Relaxed point defects in MgZn3O4 (I-42m)

Each is one defect in a periodic cell, named by the atoms that it adds and removes. Nearby atoms may have rearranged, and its site needn't be the most stable one. Unless it was free, the lattice is the bulk crystal's, which may come from another functional.

O in place of one Zn atom (Mg10O41Zn29, charge -1, atomic moments summing to 0.9 μB), loosely relaxed in r2SCAN+rVV10:
80
Lattice="4.5407 0 9.0772 -9.0814 4.5407 0 -4.5407 -9.0814 0" pbc="T T T"
Mg -4.524 -9.064 0.033
Mg -4.463 -4.593 0.034
Mg -9.1 -4.545 -0.001
Zn -11.338 -2.258 0.025
Zn -2.259 -2.272 0.003
Mg -4.572 -0.048 0
Zn -6.793 2.285 0.004
O -5.922 -5.551 0.995
O -12.326 -3.532 1.01
O -10.168 -5.7 1.145
O -7.976 -3.413 1.127
O -3.401 -3.395 1.123
O -5.688 -1.16 1.136
O -10.176 -1.094 1.118
O -1.113 -1.144 1.112
O -7.924 1.129 1.129
O -3.439 1.064 1.13
O -4.684 -6.114 1.554
Zn -11.354 -4.536 2.284
Zn -2.269 -4.539 2.275
Zn -4.541 -2.292 2.275
Zn -9.104 -2.249 2.275
Zn -6.808 -0.012 2.279
Zn -2.224 -0.008 2.294
Zn -4.535 2.228 2.284
Zn -9.044 2.296 2.266
Zn -6.928 -4.473 2.38
O -7.964 -5.71 3.445
O -10.198 -3.406 3.429
O -5.704 -3.402 3.424
O -1.091 -3.371 3.399
O -7.935 -1.152 3.425
O -3.409 -1.192 3.411
O -5.672 1.109 3.431
O -7.892 3.378 3.435
O -3.275 -5.542 3.525
O -1.261 1.003 3.547
Mg -2.295 -6.827 4.517
Zn -4.531 -4.562 4.54
Zn -0.021 -4.547 4.539
Mg -2.245 -2.284 4.532
Zn -4.49 -0.018 4.543
Zn 0.004 0.004 4.511
Mg -2.247 2.253 4.544
Zn -9.101 -4.552 4.574
Mg -6.806 -2.264 4.563
Mg -6.799 2.238 4.553
O -3.387 -7.952 5.683
O -5.702 -5.667 5.68
O -1.132 -5.715 5.673
O -7.933 -3.409 5.671
O -3.376 -3.388 5.684
O -1.121 -1.189 5.697
O -5.662 -1.145 5.666
O -7.931 1.117 5.672
O -3.408 1.145 5.697
O -5.692 3.376 5.685
Zn -4.563 -6.821 6.776
Zn -2.258 -4.554 6.797
Zn -6.802 -4.527 6.842
Zn -9.073 -2.28 6.812
Zn -4.514 -2.268 6.806
Zn -0.001 -2.318 6.824
Zn -6.789 -0.01 6.805
Zn -2.25 -0.014 6.781
Zn 2.259 -0.022 6.81
Zn -4.534 2.27 6.828
O -3.431 -5.675 7.942
O -5.632 -3.4 7.935
O -7.926 -1.141 7.923
O -1.124 -7.969 7.953
O -1.099 -3.474 7.983
O -3.384 -1.131 7.958
O 1.121 -1.146 7.953
O -5.661 1.116 7.957
O -1.12 1.117 7.952
O -3.414 3.407 7.954
Zn -2.388 -6.936 8.997
Zn -2.258 -2.309 9.063
Mg -4.505 0.01 9.073

O in place of one Zn atom (Mg10O41Zn29, charge +1, atomic moments summing to 0.9 μB), loosely relaxed in r2SCAN+rVV10:
80
Lattice="4.5407 0 9.0772 -9.0814 4.5407 0 -4.5407 -9.0814 0" pbc="T T T"
Mg -9.078 -4.557 0.007
Zn -6.792 -2.289 0.001
Mg -4.552 -0.012 0.01
O -12.334 -3.548 1.005
O -10.179 -5.706 1.13
O -7.922 -3.453 1.132
O -3.396 -3.354 1.091
O -10.191 -1.134 1.091
O -5.676 -1.133 1.126
O -1.115 -1.131 1.119
O -7.952 1.128 1.112
O -3.399 1.105 1.157
O -5.385 -5.589 1.453
Zn -2.189 -4.448 2.128
Zn -9.076 -2.275 2.25
O -4.53 -6.388 2.306
Zn -11.35 -4.584 2.266
Zn -4.538 -2.254 2.261
Zn -6.813 0.01 2.259
Zn -2.244 -0.039 2.288
Zn -4.546 2.248 2.297
Zn -9.066 2.271 2.257
Zn -6.881 -4.479 2.398
O -3.595 -5.575 3.195
O -7.945 -5.699 3.439
O -10.236 -3.392 3.385
O -1.157 -3.414 3.391
O -5.703 -3.335 3.428
O -3.403 -1.168 3.419
O -7.955 -1.135 3.389
O -5.68 1.119 3.425
O -7.924 3.363 3.427
O -1.26 0.983 3.561
Mg -2.355 -6.827 4.431
Zn -9.115 -4.534 4.543
Mg -2.257 -2.276 4.535
Zn -9.089 -0.003 4.524
Zn -4.52 -0.007 4.548
Zn -4.643 -4.444 4.603
Mg -6.834 -2.217 4.553
Zn 0.005 -0.052 4.551
Mg -6.813 2.233 4.557
Mg -2.272 2.267 4.572
O -3.413 -7.914 5.635
O -1.218 -5.71 5.571
O -7.949 -3.391 5.646
O -3.372 -3.433 5.646
O -5.673 -5.674 5.676
O -1.135 -1.189 5.7
O -5.666 -1.148 5.675
O -7.955 1.109 5.68
O -3.398 1.133 5.694
O -5.698 3.393 5.666
Zn -0.04 -6.801 6.746
Zn -4.541 -6.811 6.815
Zn -2.251 -4.566 6.797
Zn -6.834 -4.521 6.815
Zn -4.513 -2.275 6.796
Zn -0.001 -2.307 6.837
Zn -6.803 -0.022 6.81
Zn -2.249 -0.006 6.811
Zn 2.249 0.006 6.769
Zn -4.552 2.264 6.806
O -1.124 -7.945 7.939
O -5.621 -3.435 7.917
O -7.963 -1.17 7.923
O -3.382 -1.156 7.944
O 1.119 -1.107 7.932
O -5.674 1.114 7.947
O -3.42 3.404 7.929
O -3.363 -5.684 7.991
O -1.118 -3.487 7.986
O -1.11 1.133 7.954
Zn -2.346 -6.949 9.02
Zn -6.79 -2.301 9.047
Zn 2.298 -2.224 9.033
Mg -4.507 -0.006 9.043
Mg 0.104 -4.535 9.062
Zn -2.271 2.28 9.064
Mg -4.539 4.538 9.07

Mg in place of one O atom (Mg11O39Zn30, charge +2), loosely relaxed in r2SCAN+rVV10:
80
Lattice="4.5407 0 9.0772 -9.0814 4.5407 0 -4.5407 -9.0814 0" pbc="T T T"
Zn -6.8 -6.836 0.036
Mg -4.574 -4.586 0.034
Mg -9.06 -4.515 0.023
Zn -6.804 -2.237 0.027
Mg -4.514 0.014 0.009
Mg -9.061 0.052 0.008
Zn -6.819 2.295 0.018
Zn -11.375 -2.303 0.192
Mg -13.333 -4.266 0.287
Zn -2.432 -2.432 0.304
O -1.057 -1.092 0.979
O -10.256 -5.598 1.132
O -7.917 -3.408 1.149
O -5.636 -1.102 1.139
O -3.43 1.148 1.148
O -7.929 1.15 1.145
O -5.635 -5.746 1.172
O -10.169 -1.087 1.151
O -3.519 -3.533 1.288
Zn -4.31 -6.831 2.2
Zn -11.339 -4.352 2.24
Zn -2.255 0.012 2.226
Zn -6.784 -4.553 2.29
Zn -9.019 -2.247 2.298
Zn -6.787 0.025 2.297
Zn -9.011 2.313 2.282
Zn -4.575 2.314 2.268
Zn -2.188 -4.547 2.369
Zn -4.616 -2.253 2.354
O -1.04 1.154 3.264
O -7.954 -5.676 3.432
O -3.392 -5.637 3.447
O -1.072 -3.341 3.432
O -3.325 -1.167 3.371
O -7.916 -1.104 3.447
O -7.851 3.478 3.383
O -10.191 -3.358 3.468
O -5.723 -3.388 3.474
O -5.659 1.177 3.451
Mg -6.69 -6.793 4.416
Mg -2.219 -6.707 4.546
Zn -4.523 -0.055 4.467
Zn -0.013 0.008 4.469
Zn -9.051 -4.523 4.582
Zn -4.542 -4.5 4.58
Mg -2.228 -2.257 4.578
Mg -6.816 -2.23 4.599
Zn -9.022 0.049 4.593
Mg -6.764 2.33 4.574
O -3.188 1.018 5.499
O -3.515 -7.766 5.561
O -5.744 -5.634 5.683
O -1.097 -5.646 5.735
O -7.956 -3.358 5.711
O -3.388 -3.366 5.71
O -1.026 -1.151 5.683
O -5.65 -1.092 5.705
O -7.861 1.182 5.713
O -5.654 3.426 5.859
Zn -4.235 2.077 6.581
Zn 2.079 0.288 6.659
Zn -4.605 -6.7 6.848
Zn -6.844 -4.491 6.842
Zn -2.171 -0.061 6.83
Zn 0.029 -6.787 6.875
Zn -2.244 -4.489 6.853
Zn -4.557 -2.256 6.86
Zn 0.091 -2.262 6.864
Zn -6.766 0.035 6.868
Mg -5.623 3.418 7.943
O -1.075 -8.095 8.008
O -3.375 -5.666 7.982
O -5.712 -3.387 8.022
O -1.073 -3.368 7.995
O -7.89 -1.128 8.031
O -3.402 -1.085 7.958
O 1.334 -1.084 7.998
O -1.116 1.156 7.968
O -5.62 1.329 7.975
O -3.552 3.447 7.982

Mg in place of one O atom (Mg11O39Zn30, charge +4), loosely relaxed in r2SCAN+rVV10:
80
Lattice="4.5407 0 9.0772 -9.0814 4.5407 0 -4.5407 -9.0814 0" pbc="T T T"
Zn -6.825 -2.218 0.022
Mg -8.989 0.099 0.04
Zn -2.332 -2.454 0.118
O -10.399 -5.618 1.048
O -5.766 -5.608 1.091
O -8.014 -3.359 1.122
O -0.925 -1.157 1.117
O -5.673 -1.064 1.132
O -3.398 1.126 1.091
O -7.895 1.344 1.133
Mg -7.965 3.504 1.062
O -3.503 -3.434 1.203
O -10.172 -1.021 1.162
Zn -2.238 -0.033 2.185
Zn -4.489 2.207 2.234
Zn -2.351 -4.562 2.299
Zn -6.892 -4.446 2.282
Zn -4.618 -2.236 2.319
Zn -8.983 -2.133 2.29
Zn -6.758 0.082 2.289
Zn -4.806 -6.504 2.435
Zn -0.134 -2.514 2.492
Zn -10.702 -4.685 2.687
O -7.848 3.465 3.186
O -1.174 1.168 3.314
O -3.467 -5.655 3.44
O -8.036 -5.637 3.396
O -5.745 -3.371 3.441
O -3.355 -1.141 3.36
O -7.892 -1.018 3.442
O -5.656 1.235 3.434
O -1.246 -3.519 3.543
O -10.051 -3.235 3.57
Zn -0.035 0.004 4.388
Mg -6.848 -6.798 4.496
Zn -4.527 -0.024 4.474
Mg -2.249 -6.676 4.552
Zn -4.616 -4.465 4.615
Mg -2.322 -2.274 4.576
Mg -6.813 -2.199 4.586
Mg -6.777 2.321 4.587
Zn -8.95 -4.502 4.738
Zn 0.038 -4.544 4.668
O -3.492 -7.854 5.454
O -1.035 -1.182 5.57
O -3.315 1.067 5.606
O -5.79 -5.653 5.671
O -1.159 -5.617 5.746
O -3.45 -3.362 5.713
O 1.181 -3.323 5.683
O -5.663 -1.069 5.69
O -7.887 -3.311 5.785
O -5.639 3.444 5.823
Zn 2.041 0.153 6.606
Zn -4.524 -6.726 6.702
Zn -2.203 -0.124 6.717
Zn -4.452 2.078 6.699
Zn -4.534 -2.201 6.828
Zn 0.064 -2.218 6.841
Zn -6.789 0.074 6.801
Zn -0.019 -6.749 6.861
Zn -6.837 -4.522 6.893
Zn -2.289 -4.464 6.856
O -1.262 -7.899 7.825
O -0.932 0.976 7.783
O -3.48 -5.627 7.932
O 1.114 -5.573 7.987
O -5.704 -3.362 7.995
O -1.125 -3.302 7.95
O -3.399 -1.051 7.964
O 1.379 -1.117 7.988
O -5.62 1.197 7.994
O -3.436 3.375 8.096
Mg 3.739 -0.588 8.279
Zn -2.053 2.02 8.808
Zn -6.582 -1.951 8.872
Zn -2.316 -6.779 9.018
Mg -4.565 -4.499 9.07
Mg -0.081 -4.484 9.074
Mg 0.098 -0.082 9.064

Mg in place of one O atom (Mg11O39Zn30, charge +3, atomic moments summing to 0.5 μB), loosely relaxed in r2SCAN+rVV10:
80
Lattice="4.5407 0 9.0772 -9.0814 4.5407 0 -4.5407 -9.0814 0" pbc="T T T"
Mg -4.595 -4.556 0.017
Zn -6.81 -2.224 0.024
Mg -4.522 0.005 0.004
Mg -9.039 0.074 0.019
Mg -13.314 -4.26 0.302
Zn -2.441 -2.414 0.314
O -1.036 -1.082 0.994
O -5.701 -5.699 1.13
O -10.215 -5.637 1.103
O -7.943 -3.394 1.131
O -5.643 -1.102 1.142
O -3.417 1.132 1.131
O -7.909 1.164 1.149
O -10.165 -1.073 1.16
O -3.526 -3.533 1.28
Zn -2.266 -0.009 2.217
Zn -4.548 -6.625 2.349
Zn -6.845 -4.516 2.299
Zn -9.007 -2.231 2.298
Zn -6.784 0.027 2.302
Zn -9.014 2.299 2.28
Zn -4.537 2.263 2.271
Zn -11.141 -4.589 2.408
Zn -2.196 -4.524 2.363
Zn -4.627 -2.257 2.35
O -1.067 1.14 3.279
O -7.969 -5.68 3.437
O -1.071 -3.344 3.426
O -3.333 -1.174 3.368
O -7.914 -1.099 3.449
O -7.861 3.445 3.416
O -3.382 -5.619 3.454
O -10.171 -3.35 3.473
O -5.732 -3.397 3.47
O -5.657 1.178 3.459
Mg -6.737 -6.815 4.444
Mg -2.217 -6.706 4.541
Zn -4.532 -0.072 4.472
Zn -0.014 0.008 4.485
Zn -9.036 -4.529 4.617
Zn -4.552 -4.477 4.603
Mg -2.22 -2.255 4.568
Mg -6.819 -2.229 4.599
Zn -9.024 0.05 4.592
Mg -6.759 2.299 4.614
O -3.501 -7.775 5.546
O -3.216 1 5.521
O -5.743 -5.653 5.662
O -1.096 -5.649 5.725
O -7.944 -3.361 5.719
O -3.374 -3.364 5.697
O -1.03 -1.15 5.679
O -5.664 -1.097 5.718
O -7.88 1.178 5.728
O -5.648 3.424 5.874
Zn -4.26 2.048 6.61
Zn 2.077 0.283 6.661
Zn -4.6 -6.714 6.828
Zn -6.844 -4.526 6.822
Zn -2.232 -4.485 6.839
Zn -4.529 -2.256 6.828
Zn -2.176 -0.076 6.832
Zn 0.011 -6.798 6.856
Zn 0.087 -2.244 6.869
Zn -6.765 0.058 6.862
O -3.37 -5.671 7.946
O -1.108 1.144 7.95
O -1.055 -8.093 8.018
O 1.155 -5.65 8.009
O -5.692 -3.422 7.985
O -1.089 -3.347 7.983
O -3.421 -1.086 7.961
O 1.343 -1.077 8.005
O -5.626 1.328 7.998
Mg -5.616 3.431 7.967
O -3.545 3.453 7.999
Zn -6.662 -2.14 9.038
Zn -2.281 -6.849 9.071
Mg -4.496 -4.53 9.075
Zn -2.267 2.276 9.066

Zn in place of one O atom (Mg10O39Zn31, charge +2), relaxed in r2SCAN+rVV10:
80
Lattice="4.5407 0 9.0772 -9.0814 4.5407 0 -4.5407 -9.0814 0" pbc="T T T"
Mg -13.605 -4.532 0.007
Zn -2.269 -2.242 0.001
Mg -9.099 -0.023 0.01
O -10.167 -5.757 1.076
O -5.74 -5.637 1.076
O -7.984 -3.423 1.083
O -3.438 -3.395 1.103
O -10.294 -1.208 1.141
O -5.695 -1.131 1.12
O -1.089 -1.108 1.134
O -7.973 1.1 1.132
O -3.398 1.088 1.104
Zn -11.655 -2.582 1.884
Zn -4.896 -6.754 2.337
Zn -11.254 -4.889 2.342
Zn -6.87 -4.516 2.26
Zn -2.291 -4.399 2.263
Zn -8.939 -2.255 2.271
Zn -4.582 -2.268 2.259
Zn -2.312 -0.061 2.261
Zn -6.794 0.012 2.274
Zn -4.501 2.191 2.266
Zn -9.083 2.251 2.261
O -3.369 -5.784 3.304
O -10.301 -3.357 3.325
O -7.969 -5.686 3.397
O -5.692 -3.433 3.395
O -1.13 -3.402 3.412
O -3.428 -1.171 3.414
O -7.916 -1.135 3.431
O -5.686 1.149 3.426
O 1.12 -1.196 3.466
O -1.224 1.091 3.459
Zn -4.552 -4.566 4.509
Zn -9.097 -4.546 4.53
Mg -6.788 -2.28 4.543
Mg -2.262 -2.269 4.527
Zn -4.546 -0.008 4.546
Mg -2.282 -6.814 4.624
Zn 0.008 -4.54 4.552
Zn -0.016 -0.014 4.577
Mg -6.805 2.238 4.594
Mg -2.354 2.243 4.569
O -5.675 -5.73 5.6
O -3.38 -3.455 5.591
O -7.949 -3.411 5.634
O -3.4 -7.964 5.675
O -1.139 -5.681 5.655
O 1.118 -3.389 5.677
O -5.687 -1.152 5.68
O -1.174 -1.146 5.673
O -3.452 1.139 5.707
O -5.682 3.418 5.667
Zn -6.821 -4.611 6.725
Zn -4.466 -2.289 6.716
Zn -4.564 -6.836 6.798
Zn -2.266 -4.539 6.802
Zn -9.095 -2.281 6.767
Zn -0.016 -2.251 6.812
Zn -2.304 -0.014 6.812
Zn 2.277 0 6.836
Zn -6.791 0.06 6.767
Zn -4.56 2.29 6.845
O -5.615 -3.488 7.827
O -3.419 -5.687 7.904
O 1.095 -5.62 7.881
O -1.145 -3.407 7.933
O -3.458 -1.152 7.948
O 1.131 -1.128 7.949
O -1.138 1.102 7.931
O -1.084 -7.948 7.966
O -5.675 1.125 7.981
O -3.396 3.439 7.971
Zn -6.7 -2.202 8.646
Zn -2.316 -6.838 9.023
Mg -4.538 -4.577 9.037
Zn -2.296 2.205 9.04
Mg -0.02 -4.523 9.052
Zn -2.274 -2.269 9.051
Mg -0.018 -0.021 9.064

Zn in place of one O atom (Mg10O39Zn31, charge +4), loosely relaxed in r2SCAN+rVV10:
80
Lattice="4.5407 0 9.0772 -9.0814 4.5407 0 -4.5407 -9.0814 0" pbc="T T T"
O -10.169 -5.722 1.064
O -5.726 -5.668 1.068
O -7.971 -3.438 1.06
O -3.485 -3.406 1.111
O -10.268 -1.192 1.085
O -5.709 -1.125 1.126
O -7.96 1.132 1.146
O -3.396 1.081 1.096
O -1.138 -1.162 1.154
Zn -11.415 -2.376 2.036
Zn -6.876 -4.518 2.246
Zn -8.796 -2.233 2.249
Zn -2.294 -4.284 2.268
Zn -4.611 -2.25 2.271
Zn -2.338 -0.077 2.263
Zn -6.775 0.044 2.271
Zn -4.483 2.168 2.251
Zn -9.069 2.261 2.276
Zn -4.987 -6.6 2.488
Zn -11.074 -4.988 2.494
O -3.349 -5.818 3.261
O -10.299 -3.347 3.297
O -7.965 -5.695 3.387
O -5.709 -3.443 3.393
O -1.115 -3.397 3.428
O -3.444 -1.181 3.422
O -7.901 -1.105 3.443
O -1.21 1.079 3.429
O -5.684 1.176 3.432
O 1.132 -1.153 3.455
Mg -2.263 -2.26 4.531
Zn -4.58 -0.038 4.543
Zn -9.038 -4.588 4.583
Zn -4.604 -4.514 4.57
Zn 0.004 -4.54 4.568
Mg -6.791 -2.272 4.551
Zn -0.045 -0.024 4.584
Mg -6.827 2.224 4.611
Mg -2.373 2.206 4.573
Mg -2.289 -6.818 4.689
O -5.689 -5.746 5.581
O -3.368 -3.465 5.586
O -7.945 -3.403 5.643
O -3.436 -7.967 5.664
O -1.127 -5.683 5.664
O 1.101 -3.391 5.695
O -5.705 -1.166 5.715
O -1.18 -1.149 5.677
O -3.462 1.093 5.69
O -5.692 3.418 5.662
Zn -6.821 -4.616 6.723
Zn -4.43 -2.283 6.703
Zn -4.59 -6.847 6.802
Zn -2.259 -4.543 6.805
Zn -9.091 -2.28 6.778
Zn -0.036 -2.248 6.818
Zn -2.305 -0.024 6.816
Zn 2.215 -0.016 6.797
Zn -6.814 0.07 6.767
Zn -4.573 2.228 6.793
O -5.616 -3.5 7.838
O -1.123 -7.951 7.922
O -3.416 -5.704 7.88
O 1.089 -5.645 7.932
O -1.155 -3.408 7.93
O 1.12 -1.131 7.95
O -1.15 1.096 7.935
O -3.397 3.396 7.925
O -3.466 -1.155 7.956
O -5.695 1.128 7.982
Zn -6.534 -2.06 8.52
Mg -4.75 4.32 8.875
Zn -2.326 -6.85 9.01
Mg -4.509 -4.59 9.011
Mg -0.048 -4.521 9.049
Zn -2.259 -2.257 9.038
Zn -2.287 2.21 9.034
Zn 2.208 -2.28 9.07
Mg -4.508 0.038 9.065
Mg -0.028 -0.024 9.064

Zn in place of one O atom (Mg10O39Zn31, charge +3, atomic moments summing to 0.6 μB), relaxed in r2SCAN+rVV10:
80
Lattice="4.5407 0 9.0772 -9.0814 4.5407 0 -4.5407 -9.0814 0" pbc="T T T"
Zn -2.291 -2.257 0
Mg -9.08 -0.001 0.007
O -10.166 -5.743 1.067
O -5.733 -5.643 1.068
O -7.984 -3.426 1.076
O -3.45 -3.399 1.11
O -10.296 -1.208 1.133
O -5.698 -1.13 1.12
O -1.107 -1.128 1.146
O -7.968 1.113 1.14
O -3.391 1.086 1.099
Zn -11.586 -2.514 1.946
Zn -6.88 -4.512 2.252
Zn -2.289 -4.36 2.271
Zn -4.592 -2.263 2.262
Zn -8.896 -2.245 2.264
Zn -2.323 -0.068 2.266
Zn -6.787 0.017 2.273
Zn -4.492 2.174 2.257
Zn -9.076 2.255 2.27
Zn -4.955 -6.655 2.425
Zn -11.153 -4.939 2.421
O -3.359 -5.797 3.29
O -10.307 -3.347 3.309
O -7.968 -5.693 3.388
O -5.699 -3.44 3.388
O -1.121 -3.401 3.419
O -3.435 -1.174 3.417
O -7.912 -1.127 3.434
O -1.213 1.089 3.447
O -5.688 1.159 3.424
O 1.127 -1.172 3.46
Zn -9.07 -4.571 4.55
Zn -4.571 -4.543 4.529
Mg -6.788 -2.28 4.541
Mg -2.262 -2.265 4.529
Zn -4.564 -0.025 4.543
Zn -9.07 0.002 4.558
Zn -0.026 -0.016 4.587
Mg -6.813 2.23 4.601
Mg -2.365 2.227 4.575
Mg -2.279 -6.81 4.652
O -5.68 -5.735 5.589
O -3.377 -3.459 5.589
O -7.948 -3.411 5.634
O -3.411 -7.962 5.67
O -1.13 -5.677 5.661
O 1.111 -3.389 5.687
O -5.697 -1.16 5.693
O -1.176 -1.145 5.675
O -3.459 1.115 5.699
O -5.685 3.416 5.664
Zn -6.82 -4.615 6.722
Zn -4.453 -2.287 6.709
Zn -4.573 -6.836 6.798
Zn -2.26 -4.535 6.803
Zn -9.088 -2.279 6.766
Zn -0.024 -2.247 6.816
Zn -2.309 -0.023 6.817
Zn 2.257 -0.003 6.817
Zn -6.8 0.062 6.765
Zn -4.573 2.252 6.823
O -5.621 -3.491 7.834
O -1.098 -7.943 7.945
O -3.416 -5.69 7.892
O 1.093 -5.631 7.905
O -1.149 -3.404 7.933
O 1.135 -1.128 7.947
O -1.142 1.099 7.929
O -3.397 3.413 7.945
O -3.466 -1.156 7.955
O -5.687 1.12 7.986
Zn -6.613 -2.124 8.593
Zn -2.32 -6.839 9.013
Mg -4.524 -4.58 9.023
Mg -0.027 -4.514 9.05
Zn -2.27 -2.265 9.048
Zn -2.292 2.201 9.035
Mg -4.626 4.443 8.982
Mg -0.019 -0.023 9.06

One O vacancy (Mg20O79Zn60, charge +2), relaxed in r2SCAN+rVV10:
159
Lattice="9.0814 4.5407 -9.0772 4.5407 -9.0814 -9.0772 -4.5407 9.0814 -9.0772" pbc="T T T"
O 7.927 5.675 -23.818
Mg 6.809 2.263 -22.699
Zn 9.074 4.541 -22.66
Mg 6.757 6.788 -22.652
O 5.688 1.13 -21.576
O 7.928 3.397 -21.572
O 10.199 1.137 -21.549
O 5.653 5.66 -21.542
Zn 4.585 2.281 -20.47
Zn 6.816 -0.008 -20.424
Zn 11.341 0.007 -20.414
Zn 9.066 2.274 -20.41
Zn 6.808 4.53 -20.413
Zn 4.525 6.815 -20.409
Zn 6.82 9.058 -20.432
O 10.198 -1.119 -19.277
O 3.415 1.11 -19.288
O 7.934 1.134 -19.279
O 5.644 3.412 -19.269
O 3.399 5.656 -19.267
O 7.948 5.668 -19.288
O 5.667 7.954 -19.284
Zn 2.524 2.527 -18.421
Zn 11.309 -2.271 -18.164
Mg 4.567 -0.002 -18.163
Mg 9.06 0.007 -18.16
Zn 6.83 6.828 -18.157
Zn 6.813 2.283 -18.148
Mg 4.585 4.597 -18.139
Mg 4.549 9.077 -18.149
O 3.423 -1.134 -17.051
O 10.207 -3.417 -17.025
O 7.948 -1.126 -17.026
O 5.665 1.128 -17.027
O 10.188 1.139 -17.042
O 3.428 3.427 -17.021
O 7.948 3.425 -17.025
O 1.123 5.663 -17.035
O 5.692 5.698 -17.009
O 3.413 7.957 -17.032
O 5.677 10.215 -17.03
O 3.407 12.491 -16.997
Zn 11.309 -4.555 -15.877
Zn 4.589 -2.318 -15.882
Zn 9.067 -2.274 -15.891
Zn 6.818 0.006 -15.882
Zn 11.292 0.037 -15.89
Zn 4.59 2.289 -15.882
Zn 9.07 2.284 -15.884
Zn 2.278 4.583 -15.887
Zn 6.833 4.564 -15.873
Zn 4.547 6.833 -15.88
Zn 2.269 9.071 -15.879
Zn 4.54 11.319 -15.882
Zn 2.549 -0.246 -15.639
Zn -0.252 2.536 -15.639
O 10.232 -1.16 -14.75
O 10.21 -5.689 -14.731
O 3.388 -3.371 -14.743
O 7.932 -3.393 -14.739
O 1.139 -1.137 -14.743
O 5.668 -1.13 -14.748
O 7.94 1.146 -14.739
O 3.418 1.168 -14.741
O 1.168 3.399 -14.749
O 5.699 3.411 -14.735
O 3.407 5.687 -14.747
O 7.952 5.696 -14.724
O 1.142 7.924 -14.748
O 5.687 7.957 -14.742
O 3.396 10.224 -14.745
Zn 4.539 -4.531 -13.626
Zn 9.059 -4.546 -13.616
Mg 2.254 -2.302 -13.572
Mg 6.81 -2.255 -13.622
Zn 4.59 0.006 -13.561
Zn 9.076 -0.011 -13.628
Mg 2.284 2.277 -13.597
Mg 6.83 2.284 -13.61
Zn -0.005 4.572 -13.577
Zn 4.545 4.55 -13.613
Mg 2.275 6.81 -13.62
Mg 6.814 6.832 -13.622
Zn 0.004 9.071 -13.628
Zn 4.531 9.075 -13.614
O 3.393 -5.661 -12.489
O 7.919 -5.69 -12.471
O 5.668 -3.372 -12.498
O 3.385 -1.124 -12.505
O 7.937 -1.138 -12.484
O 1.147 1.147 -12.503
O 10.247 1.118 -12.512
O 5.709 1.162 -12.474
O -1.139 3.374 -12.514
O 3.418 3.397 -12.489
O 7.958 3.403 -12.461
O 1.161 5.676 -12.489
O 5.682 5.708 -12.499
O -1.134 7.921 -12.497
O 3.392 7.936 -12.492
Zn 4.525 -6.805 -11.387
Zn 6.804 -4.489 -11.388
Zn 9.105 2.216 -11.389
Zn 6.773 4.55 -11.389
Zn 0.014 6.806 -11.351
Zn -2.26 9.064 -11.386
Zn 4.53 -2.247 -11.348
Zn 2.266 0.013 -11.337
Zn 6.826 0.007 -11.329
Zn 0.002 2.262 -11.343
Zn 4.552 2.275 -11.334
Zn 2.284 4.531 -11.341
Zn 4.531 6.818 -11.346
O 5.645 -5.664 -10.209
O 3.406 -3.397 -10.21
O 1.117 -1.114 -10.211
O 5.667 -1.116 -10.206
O 3.422 1.13 -10.208
O 7.972 1.148 -10.188
O 1.135 3.402 -10.216
O 5.696 3.422 -10.193
O -1.112 5.649 -10.221
O 3.422 5.664 -10.205
O 7.947 5.695 -10.212
O -3.378 7.937 -10.215
O 1.129 7.949 -10.207
Mg 8.863 4.313 -9.305
Mg 4.527 -4.515 -9.088
Zn 2.253 -2.254 -9.085
Zn 6.802 -2.256 -9.076
Mg -0.004 0.01 -9.075
Mg 4.528 -0.005 -9.072
Zn 6.773 2.227 -9.061
Zn 2.271 2.264 -9.079
Mg 0.016 4.527 -9.088
Mg 4.539 4.536 -9.077
Zn -2.25 6.766 -9.097
Zn 2.279 6.808 -9.085
O 3.403 -5.665 -7.973
O 3.403 -1.132 -7.95
O 3.416 3.409 -7.955
O 1.141 5.657 -7.963
O 1.126 1.131 -7.948
O 5.653 1.115 -7.933
O -1.115 3.424 -7.948
Zn 4.535 -2.265 -6.819
Zn 2.264 0.001 -6.808
Zn 0.007 2.276 -6.802
Zn 4.521 2.265 -6.8
Zn -2.261 4.539 -6.809
Zn 2.282 4.53 -6.807
O 3.404 -3.425 -5.684
O 1.144 -1.149 -5.661
O 3.39 1.137 -5.656
O 1.145 3.408 -5.658
Mg 2.282 -2.28 -4.557
Zn 0.007 -0.001 -4.541
Mg 2.263 2.268 -4.541
O 1.145 1.142 -3.401
